Relaxed structures from a DFT study of perovskite BaTiO3; (111) film at +2% biaxial strain

They can include metastable forms, forms that only their symmetry keeps from distorting, and reference structures, such as a clean host or a free molecule. Many lattices were held, and may come from another functional. Learned potentials proposed many of the starting structures, and made any amorphous part.

A crystal, started in the perovskite structure (4 Ba, 12 O and 4 Ti atoms), loosely relaxed in PBEsol while clamped as a (111) film:
20
Lattice="3.9966 3.9872 -0.0589 4.07 -4.07 0 0.0734 0.0827 -8.081" pbc="T T T"
Ba 8.102 0.011 -8.108
Ba 4.069 0.053 -8.079
O 4.178 -1.969 -6.114
O 2.099 0.101 -6.118
O 6.132 0.059 -6.147
O 4.141 2.06 -6.143
Ti 6.037 -2.092 -6.001
Ti 6.001 1.937 -6.03
O 2.104 -1.993 -4.119
Ba 8.069 -0.054 -4.067
O 2.068 2.036 -4.148
Ba 4.035 -0.013 -4.038
O 4.14 -2.068 -2.075
O 2.07 -0.06 -2.07
O 6.103 -0.101 -2.099
O 4.103 1.96 -2.105
Ti 5.993 -1.981 -1.961
Ti 5.956 2.048 -1.991
O 2.068 -2.032 -0.08
O 2.031 1.997 -0.109

A crystal, started in the perovskite structure (BaTiO3), loosely relaxed in PBEsol while clamped as a (111) film:
{"group": "Cc", "cell": {"a": 5.624, "b": 5.756, "c": 8.113, "beta": 91.22}, "sites": [["Ba", "4a", 0.4799, 0.4961, 0.9835], ["O", "4a", 0.2258, 0.2615, 0.2433], ["O", "4a", 0.2319, 0.2383, 0.7424], ["O", "4a", 0.4783, 0.0002, 0.4985], ["Ti", "4a", 0.4803, 0.0196, 0.7262]]}

A crystal, started in the perovskite structure (BaTiO3), relaxed in PBEsol while clamped as a (111) film:
{"group": "Cm", "cell": {"a": 5.676, "b": 5.756, "c": 4.022, "beta": 91.54}, "sites": [["Ba", "2a", 0.0029, 0, 0.0156], ["O", "2a", 0.0198, 0.5, 0.9913], ["O", "4b", 0.2736, 0.2443, 0.4991], ["Ti", "2a", 0.4892, 0, 0.5285]]}

A crystal, started in the perovskite structure (BaTiO3), relaxed in r2SCAN+rVV10 while clamped as a (111) film:
{"group": "Cm", "cell": {"a": 5.703, "b": 5.778, "c": 4.037, "beta": 91.53}, "sites": [["Ba", "2a", 0.0034, 0, 0.0149], ["O", "2a", 0.0195, 0.5, 0.9902], ["O", "4b", 0.274, 0.2433, 0.4997], ["Ti", "2a", 0.4884, 0, 0.5292]]}

A crystal, started in the perovskite structure (BaTiO3), relaxed in LDA while clamped as a (111) film:
{"group": "Cm", "cell": {"a": 5.601, "b": 5.695, "c": 3.986, "beta": 91.52}, "sites": [["Ba", "2a", 0.0076, 0, 0.9856], ["O", "2a", 0.494, 0, 0.0064], ["O", "4b", 0.2409, 0.2542, 0.5001], ["Ti", "2a", 0.0192, 0.5, 0.4741]]}
